Relaxed structures from a DFT study of Mg on Si's site at the Frank partial of interstitial type in Si (Fd-3m)

They can include metastable forms and reference structures, such as a clean host or a free molecule. Learned potentials proposed many of the starting structures, and made any amorphous part.

The defect in the dipole's cell (MgSi623, charge -2), relaxed in r2SCAN:
624
Lattice="20.0514 -20.3168 -0.0005 20.2121 20.3168 -0.0013 0 0 15.3992" pbc="T T T"
Si 25.344 -12.41 0.013
Si 25.362 -10.071 0.045
Si 18.634 -9.758 0.017
Si 14.101 -9.14 0.006
Si 20.886 -9.015 0.032
Si 14.139 -6.749 0.042
Si 27.822 2.911 0.025
Si 25.568 6.787 0.031
Si 18.812 9.018 0.033
Si 25.6 9.178 -0.001
Si 21.062 9.768 0.012
Si 14.34 12.392 0.021
Si 27.648 -9.552 0.084
Si 27.654 -7.178 0.09
Si 20.922 -6.663 0.065
Si 29.936 -6.668 0.065
Si 23.202 -5.979 0.081
Si 16.373 -5.885 0.062
Si 29.95 -4.315 0.094
Si 23.263 -3.6 0.113
Si 16.399 -3.507 0.11
Si 25.549 -2.887 0.131
Si 11.815 -2.799 0.117
Si 18.678 -2.734 0.115
Si 25.432 -0.449 0.139
Si 21.053 2.746 0.111
Si 23.327 3.525 0.098
Si 16.464 3.603 0.127
Si 23.342 5.905 0.054
Si 16.507 5.978 0.089
Si 9.777 6.549 0.122
Si 18.786 6.667 0.067
Si 12.045 7.126 0.107
Si 12.045 9.503 0.087
Si 14.328 10.047 0.052
Si 18.737 -0.363 0.18
Si 21.016 0.374 0.173
Si 27.563 0.495 0.241
Si 14.177 2.893 0.157
Si 9.756 4.155 0.17
Si 14.191 0.478 0.272
Si 11.929 -0.291 0.423
Si 8.296 -1.338 1.473
Si 6.008 -1.138 1.603
Si 31.18 1.306 1.597
Si 5.945 1.123 1.658
Si 33.506 1.132 1.706
Si 3.832 1.95 1.747
Si 22.069 18.347 1.741
Si 19.716 -19.149 1.766
Si 6.405 -4.767 1.842
Si 8.523 -3.631 1.842
Si 35.728 -1.935 1.801
Si 33.582 -1.126 1.771
Si 37.778 1.979 1.755
Si 31.118 3.65 1.845
Si 33.253 4.788 1.849
Si 22.135 16.005 1.84
Si 19.919 19.156 1.768
Si 24.105 -16.067 1.873
Si 17.531 -15.994 1.851
Si 19.73 -15.207 1.864
Si 26.434 -13.262 1.939
Si 13.04 -13.194 1.876
Si 19.731 -12.875 1.901
Si 15.231 -12.22 1.895
Si 21.969 -12.154 1.918
Si 15.255 -9.858 1.927
Si 10.803 -9.548 1.894
Si 17.489 -9.011 1.945
Si 10.876 -7.179 1.887
Si 33.32 -4.74 1.906
Si 35.61 -4.248 1.88
Mg 28.924 -0.815 1.908
Si 6.352 4.731 1.897
Si 28.827 7.23 1.888
Si 22.214 9.029 1.94
Si 28.9 9.599 1.891
Si 24.443 9.887 1.921
Si 17.714 12.151 1.919
Si 24.454 12.246 1.886
Si 19.949 12.881 1.897
Si 13.248 13.247 1.947
Si 26.64 13.223 1.867
Si 19.939 15.214 1.86
Si 28.739 -10.459 2.016
Si 21.998 -9.82 1.954
Si 24.274 -9.204 1.972
Si 31.003 -7.533 2.02
Si 24.308 -6.844 1.997
Si 17.523 -6.647 1.982
Si 26.584 -6.235 2.012
Si 12.985 -6.005 1.97
Si 19.789 -5.879 1.996
Si 26.691 -3.843 2.02
Si 12.988 -3.576 2.031
Si 19.836 -3.514 2.033
Si 29.017 -3.369 2.034
Si 22.13 -2.789 2.043
Si 15.245 -2.723 2.042
Si 24.498 2.739 2.028
Si 19.9 3.527 2.032
Si 26.742 3.619 2.014
Si 19.931 5.891 1.994
Si 26.726 6.048 1.964
Si 13.114 6.197 2.036
Si 22.193 6.666 1.975
Si 15.395 6.821 2.011
Si 8.69 7.481 2.031
Si 15.418 9.184 1.978
Si 17.694 9.814 1.955
Si 10.959 10.414 2.017
Si 22.183 -0.415 2.108
Si 24.471 0.341 2.131
Si 17.593 0.425 2.11
Si 17.612 2.8 2.054
Si 10.794 3.15 2.13
Si 13.076 3.793 2.073
Si 15.326 -0.332 2.169
Si 10.882 0.716 2.424
Si 8.825 -0.068 3.336
Si 5.026 -1.929 3.549
Si 7.146 1.592 3.578
Si 34.603 1.949 3.586
Si 20.737 -18.346 3.693
Si 32.338 -1.569 3.696
Si 2.868 -1.162 3.655
Si 36.804 -1.142 3.688
Si 30.663 0.226 3.653
Si 2.826 1.151 3.671
Si 36.763 1.174 3.665
Si 18.896 18.354 3.693
Si 20.811 -16.003 3.783
Si 23.031 -15.27 3.8
Si 16.432 -15.22 3.778
Si 23.064 -12.957 3.84
Si 16.404 -12.894 3.815
Si 18.623 -12.094 3.829
Si 11.951 -10.202 3.822
Si 7.601 -7.702 3.798
Si 9.725 -6.528 3.803
Si 5.196 -4.218 3.757
Si 9.751 -4.144 3.79
Si 32.234 -3.892 3.841
Si 7.439 3.876 3.818
Si 29.974 4.232 3.814
Si 34.468 4.245 3.766
Si 29.984 6.604 3.812
Si 32.106 7.756 3.808
Si 25.601 9.179 3.849
Si 27.754 10.254 3.818
Si 21.067 12.11 3.825
Si 23.282 12.918 3.807
Si 16.618 12.954 3.84
Si 23.237 15.241 3.769
Si 16.64 15.269 3.802
Si 18.856 16.01 3.78
Si 25.346 -12.406 3.864
Si 25.366 -10.064 3.896
Si 18.641 -9.75 3.866
Si 27.651 -9.541 3.937
Si 14.106 -9.137 3.856
Si 20.895 -9.006 3.882
Si 27.653 -7.162 3.943
Si 14.14 -6.747 3.891
Si 20.939 -6.651 3.915
Si 23.226 -5.968 3.926
Si 16.376 -5.884 3.91
Si 23.337 3.524 3.941
Si 23.345 5.906 3.902
Si 16.506 5.978 3.938
Si 18.786 6.667 3.916
Si 25.571 6.789 3.884
Si 18.812 9.019 3.882
Si 12.044 9.504 3.941
Si 21.062 9.768 3.861
Si 14.327 10.047 3.902
Si 14.34 12.391 3.87
Si 29.928 -6.626 3.98
Si 29.941 -4.256 4.002
Si 23.305 -3.585 3.95
Si 16.402 -3.506 3.958
Si 25.625 -2.906 3.952
Si 11.815 -2.799 3.966
Si 18.682 -2.733 3.961
Si 25.809 -0.483 3.994
Si 18.744 -0.364 4.024
Si 21.027 0.374 4.012
Si 21.061 2.746 3.957
Si 14.176 2.894 4.007
Si 27.947 2.908 3.978
Si 16.464 3.604 3.975
Si 9.755 4.156 4.02
Si 9.776 6.55 3.972
Si 12.044 7.127 3.958
Si 14.19 0.477 4.121
Si 11.927 -0.291 4.273
Si 28.199 0.449 4.332
Si 8.293 -1.337 5.324
Si 6.004 -1.137 5.451
Si 33.681 -1.117 5.548
Si 5.941 1.123 5.507
Si 33.723 1.148 5.528
Si 31.463 1.461 5.499
Si 19.717 -19.146 5.613
Si 35.799 -1.949 5.607
Si 3.828 1.95 5.596
Si 37.78 1.984 5.601
Si 22.068 18.35 5.589
Si 19.916 19.158 5.612
Si 24.104 -16.067 5.722
Si 17.533 -15.988 5.698
Si 19.733 -15.203 5.711
Si 13.064 -13.166 5.734
Si 15.249 -12.204 5.748
Si 10.805 -9.547 5.747
Si 10.876 -7.178 5.739
Si 6.404 -4.766 5.691
Si 35.625 -4.254 5.729
Si 8.522 -3.631 5.692
Si 31.183 3.745 5.738
Si 6.352 4.731 5.747
Si 33.305 4.829 5.715
Si 28.829 7.237 5.748
Si 28.9 9.604 5.746
Si 24.454 12.247 5.735
Si 19.949 12.882 5.745
Si 26.64 13.223 5.717
Si 19.939 15.214 5.707
Si 22.135 16.008 5.687
Si 26.434 -13.261 5.789
Si 19.736 -12.869 5.75
Si 21.975 -12.147 5.767
Si 15.263 -9.846 5.779
Si 22.006 -9.81 5.804
Si 24.285 -9.188 5.823
Si 17.496 -9.003 5.795
Si 17.528 -6.641 5.83
Si 12.985 -6.005 5.82
Si 19.795 -5.874 5.842
Si 33.332 -4.741 5.761
Si 19.931 5.891 5.841
Si 26.726 6.061 5.818
Si 22.193 6.665 5.822
Si 22.214 9.029 5.788
Si 15.418 9.184 5.828
Si 17.694 9.816 5.803
Si 24.443 9.888 5.77
Si 17.714 12.152 5.767
Si 13.254 13.247 5.796
Si 28.74 -10.455 5.867
Si 31.009 -7.537 5.886
Si 24.319 -6.822 5.853
Si 26.603 -6.213 5.874
Si 26.655 -3.803 5.905
Si 12.988 -3.577 5.88
Si 19.847 -3.51 5.874
Si 22.147 -2.789 5.877
Si 15.246 -2.724 5.889
Si 22.238 -0.415 5.901
Si 24.56 0.338 5.909
Si 24.506 2.739 5.863
Si 17.614 2.799 5.9
Si 19.902 3.527 5.876
Si 26.735 3.636 5.881
Si 13.074 3.793 5.922
Si 13.113 6.197 5.886
Si 15.394 6.821 5.859
Si 8.689 7.484 5.882
Si 10.962 10.41 5.876
Si 28.932 -3.164 5.956
Si 15.327 -0.334 6.015
Si 17.595 0.425 5.952
Si 10.792 3.15 5.979
Si 10.876 0.716 6.274
Si 28.877 -0.708 6.354
Si 8.819 -0.066 7.186
Si 30.892 0.092 7.288
Si 5.024 -1.928 7.399
Si 7.138 1.592 7.429
Si 20.734 -18.345 7.545
Si 32.549 -1.582 7.505
Si 2.865 -1.162 7.505
Si 36.811 -1.143 7.533
Si 2.823 1.152 7.522
Si 36.808 1.173 7.535
Si 34.664 1.957 7.472
Si 18.902 18.354 7.542
Si 20.811 -16.001 7.633
Si 23.032 -15.268 7.65
Si 16.451 -15.214 7.635
Si 7.599 -7.699 7.649
Si 5.196 -4.216 7.606
Si 9.749 -4.143 7.64
Si 34.494 4.25 7.631
Si 23.236 15.244 7.616
Si 18.863 16.009 7.631
Si 23.066 -12.954 7.69
Si 16.412 -12.89 7.669
Si 25.349 -12.4 7.714
Si 18.629 -12.092 7.681
Si 11.95 -10.205 7.675
Si 25.37 -10.056 7.747
Si 18.641 -9.75 7.717
Si 14.105 -9.137 7.707
Si 20.893 -9.009 7.732
Si 14.141 -6.746 7.741
Si 9.724 -6.527 7.654
Si 32.254 -3.876 7.683
Si 7.438 3.875 7.669
Si 29.938 4.21 7.673
Si 23.344 5.901 7.747
Si 29.972 6.59 7.671
Si 25.567 6.792 7.736
Si 32.1 7.752 7.661
Si 18.812 9.019 7.729
Si 25.597 9.182 7.7
Si 21.061 9.77 7.708
Si 27.751 10.257 7.67
Si 21.066 12.112 7.673
Si 14.343 12.391 7.719
Si 23.28 12.923 7.654
Si 16.622 12.953 7.692
Si 16.648 15.268 7.656
Si 27.658 -9.532 7.788
Si 27.661 -7.15 7.8
Si 20.928 -6.657 7.766
Si 29.926 -6.574 7.812
Si 23.209 -5.975 7.78
Si 16.377 -5.883 7.759
Si 23.264 -3.598 7.812
Si 16.404 -3.505 7.804
Si 25.55 -2.894 7.834
Si 11.814 -2.8 7.815
Si 18.686 -2.733 7.803
Si 21.054 0.372 7.828
Si 21.06 2.744 7.799
Si 27.895 2.838 7.816
Si 23.334 3.517 7.784
Si 16.462 3.603 7.82
Si 16.506 5.977 7.785
Si 9.776 6.55 7.822
Si 18.784 6.667 7.762
Si 12.045 7.125 7.811
Si 12.046 9.503 7.795
Si 14.328 10.046 7.752
Si 29.943 -4.173 7.858
Si 25.55 -0.471 7.938
Si 18.761 -0.363 7.852
Si 14.175 2.891 7.853
Si 9.754 4.155 7.87
Si 14.185 0.475 7.964
Si 11.925 -0.293 8.118
Si 27.791 0.316 8.149
Si 8.287 -1.337 9.175
Si 5.997 -1.138 9.305
Si 31.39 1.369 9.255
Si 33.74 -1.107 9.43
Si 5.934 1.123 9.361
Si 33.673 1.155 9.366
Si 22.068 18.348 9.441
Si 19.731 -19.147 9.476
Si 6.403 -4.763 9.542
Si 8.522 -3.629 9.542
Si 35.842 -1.948 9.475
Si 3.82 1.949 9.452
Si 37.799 1.983 9.473
Si 22.139 16.006 9.539
Si 19.917 19.157 9.467
Si 24.103 -16.067 9.573
Si 17.542 -15.989 9.555
Si 19.738 -15.203 9.565
Si 26.435 -13.259 9.638
Si 13.056 -13.185 9.581
Si 19.738 -12.87 9.602
Si 15.242 -12.214 9.597
Si 21.976 -12.148 9.618
Si 15.258 -9.855 9.629
Si 10.802 -9.548 9.597
Si 17.491 -9.01 9.645
Si 10.876 -7.179 9.588
Si 33.333 -4.74 9.606
Si 35.628 -4.25 9.579
Si 31.169 3.672 9.563
Si 6.351 4.733 9.597
Si 33.285 4.803 9.561
Si 28.819 7.234 9.599
Si 22.211 9.031 9.634
Si 28.897 9.602 9.596
Si 24.435 9.9 9.614
Si 17.718 12.149 9.617
Si 24.45 12.255 9.583
Si 19.952 12.881 9.596
Si 13.258 13.25 9.644
Si 26.638 13.228 9.567
Si 19.944 15.213 9.559
Si 28.741 -10.453 9.717
Si 22.004 -9.812 9.654
Si 24.282 -9.19 9.674
Si 31.006 -7.506 9.724
Si 24.311 -6.826 9.704
Si 17.52 -6.647 9.681
Si 26.593 -6.212 9.725
Si 12.985 -6.005 9.669
Si 19.784 -5.881 9.694
Si 12.988 -3.577 9.729
Si 19.824 -3.518 9.729
Si 22.111 -2.793 9.738
Si 15.246 -2.724 9.736
Si 24.47 2.74 9.725
Si 17.608 2.798 9.744
Si 19.894 3.527 9.719
Si 26.717 3.613 9.723
Si 19.927 5.891 9.687
Si 26.718 6.046 9.664
Si 13.117 6.189 9.733
Si 22.187 6.666 9.665
Si 15.397 6.818 9.709
Si 8.691 7.485 9.731
Si 15.422 9.181 9.676
Si 17.697 9.813 9.653
Si 10.959 10.429 9.717
Si 26.631 -3.804 9.756
Si 28.908 -3.159 9.817
Si 22.136 -0.417 9.787
Si 24.396 0.344 9.825
Si 17.592 0.424 9.783
Si 10.794 3.148 9.828
Si 13.078 3.787 9.77
Si 15.325 -0.334 9.854
Si 28.815 -0.717 10.121
Si 10.882 0.714 10.123
Si 8.825 -0.067 11.034
Si 30.838 0.072 11.093
Si 5.016 -1.928 11.254
Si 32.518 -1.589 11.333
Si 7.144 1.592 11.275
Si 34.624 1.946 11.319
Si 20.728 -18.348 11.414
Si 2.855 -1.163 11.364
Si 36.828 -1.141 11.403
Si 2.818 1.15 11.383
Si 36.779 1.173 11.385
Si 18.913 18.354 11.405
Si 20.811 -16.004 11.488
Si 23.032 -15.269 11.502
Si 16.442 -15.221 11.484
Si 23.065 -12.955 11.541
Si 16.406 -12.897 11.518
Si 18.623 -12.097 11.531
Si 11.948 -10.211 11.522
Si 7.599 -7.696 11.497
Si 9.725 -6.525 11.502
Si 5.195 -4.216 11.459
Si 9.752 -4.141 11.489
Si 32.247 -3.883 11.526
Si 7.438 3.875 11.517
Si 29.934 4.182 11.501
Si 34.483 4.242 11.479
Si 29.974 6.569 11.509
Si 32.095 7.744 11.506
Si 25.592 9.195 11.538
Si 27.749 10.262 11.517
Si 21.066 12.11 11.526
Si 23.28 12.92 11.508
Si 16.625 12.951 11.54
Si 23.236 15.243 11.471
Si 16.651 15.266 11.503
Si 18.865 16.009 11.481
Si 25.348 -12.402 11.564
Si 25.368 -10.059 11.597
Si 18.636 -9.755 11.567
Si 27.656 -9.535 11.637
Si 14.101 -9.141 11.556
Si 20.888 -9.014 11.582
Si 27.656 -7.153 11.647
Si 14.137 -6.751 11.591
Si 20.921 -6.663 11.616
Si 23.201 -5.981 11.631
Si 16.37 -5.887 11.61
Si 21.033 2.747 11.649
Si 23.301 3.533 11.633
Si 23.329 5.913 11.595
Si 16.508 5.976 11.637
Si 18.787 6.665 11.614
Si 25.549 6.811 11.565
Si 18.813 9.017 11.581
Si 12.049 9.494 11.627
Si 21.062 9.767 11.56
Si 14.331 10.043 11.598
Si 14.348 12.387 11.565
Si 29.921 -6.573 11.662
Si 29.933 -4.169 11.714
Si 23.246 -3.605 11.663
Si 16.394 -3.51 11.656
Si 25.529 -2.899 11.685
Si 11.817 -2.798 11.665
Si 18.669 -2.737 11.659
Si 18.703 -0.366 11.708
Si 20.962 0.376 11.688
Si 27.878 2.826 11.655
Si 14.179 2.891 11.705
Si 16.466 3.601 11.673
Si 9.755 4.154 11.718
Si 9.777 6.548 11.67
Si 12.047 7.119 11.651
Si 25.508 -0.476 11.781
Si 14.197 0.476 11.816
Si 27.764 0.292 11.95
Si 11.933 -0.291 11.969
Si 8.294 -1.337 13.022
Si 31.335 1.346 13.091
Si 6.005 -1.138 13.151
Si 5.946 1.123 13.209
Si 33.624 1.143 13.214
Si 19.696 -19.148 13.336
Si 35.812 -1.948 13.323
Si 33.699 -1.12 13.275
Si 3.833 1.949 13.299
Si 37.751 1.976 13.338
Si 22.058 18.349 13.304
Si 19.903 19.156 13.338
Si 24.105 -16.068 13.423
Si 17.53 -15.995 13.407
Si 19.73 -15.207 13.416
Si 13.049 -13.192 13.428
Si 15.235 -12.219 13.445
Si 10.801 -9.548 13.443
Si 10.876 -7.178 13.437
Si 6.405 -4.765 13.392
Si 33.339 -4.75 13.446
Si 35.628 -4.255 13.423
Si 8.524 -3.63 13.392
Si 31.156 3.658 13.404
Si 6.352 4.73 13.446
Si 33.273 4.794 13.407
Si 28.819 7.232 13.433
Si 28.898 9.6 13.438
Si 24.453 12.247 13.436
Si 19.95 12.881 13.449
Si 26.639 13.225 13.417
Si 19.94 15.214 13.412
Si 22.134 16.007 13.392
Si 26.434 -13.264 13.487
Si 19.732 -12.875 13.452
Si 21.971 -12.152 13.468
Si 15.254 -9.859 13.478
Si 21.999 -9.816 13.504
Si 24.277 -9.195 13.523
Si 17.486 -9.014 13.495
Si 31.017 -7.559 13.542
Si 17.516 -6.651 13.531
Si 12.984 -6.005 13.52
Si 19.778 -5.885 13.544
Si 26.673 3.672 13.518
Si 19.929 5.891 13.544
Si 26.699 6.079 13.483
Si 22.19 6.666 13.525
Si 22.213 9.03 13.489
Si 15.42 9.183 13.528
Si 17.696 9.814 13.505
Si 24.442 9.888 13.47
Si 10.965 10.395 13.549
Si 17.714 12.151 13.471
Si 13.259 13.239 13.487
Si 28.74 -10.462 13.563
Si 24.306 -6.832 13.553
Si 26.588 -6.223 13.574
Si 26.621 -3.814 13.599
Si 12.988 -3.577 13.581
Si 19.819 -3.523 13.581
Si 22.103 -2.796 13.591
Si 15.245 -2.724 13.591
Si 22.079 -0.42 13.612
Si 24.308 0.35 13.629
Si 24.445 2.748 13.557
Si 17.61 2.799 13.603
Si 19.896 3.527 13.581
Si 13.077 3.792 13.621
Si 13.116 6.196 13.584
Si 15.397 6.82 13.56
Si 8.689 7.479 13.579
Si 28.892 -3.168 13.677
Si 15.325 -0.333 13.719
Si 17.591 0.425 13.659
Si 10.795 3.149 13.679
Si 28.738 -0.699 13.968
Si 10.885 0.714 13.972
Si 8.827 -0.069 14.883
Si 30.783 0.038 14.943
Si 5.028 -1.929 15.1
Si 7.149 1.592 15.127
Si 20.739 -18.348 15.248
Si 32.475 -1.61 15.183
Si 2.871 -1.163 15.209
Si 2.827 1.15 15.223
Si 34.533 1.927 15.198
Si 20.81 -16.005 15.335
Si 16.429 -15.228 15.334
Si 7.6 -7.702 15.347
Si 5.197 -4.218 15.308
Si 9.751 -4.143 15.339
Si 36.764 -1.147 15.272
Si 36.711 1.169 15.252
Si 29.918 4.194 15.329
Si 34.466 4.23 15.328
Si 29.97 6.576 15.349
Si 23.237 15.241 15.32
Si 18.855 16.011 15.334
Si 18.868 18.357 15.267
Si 23.03 -15.272 15.35
Si 23.062 -12.959 15.39
Si 16.398 -12.902 15.367
Si 18.617 -12.101 15.38
Si 11.947 -10.209 15.369
Si 9.724 -6.527 15.352
Si 32.241 -3.913 15.36
Si 7.44 3.876 15.368
Si 32.091 7.747 15.351
Si 27.752 10.254 15.365
Si 21.067 12.11 15.376
Si 23.282 12.918 15.358
Si 16.618 12.955 15.394
Si 16.641 15.271 15.358
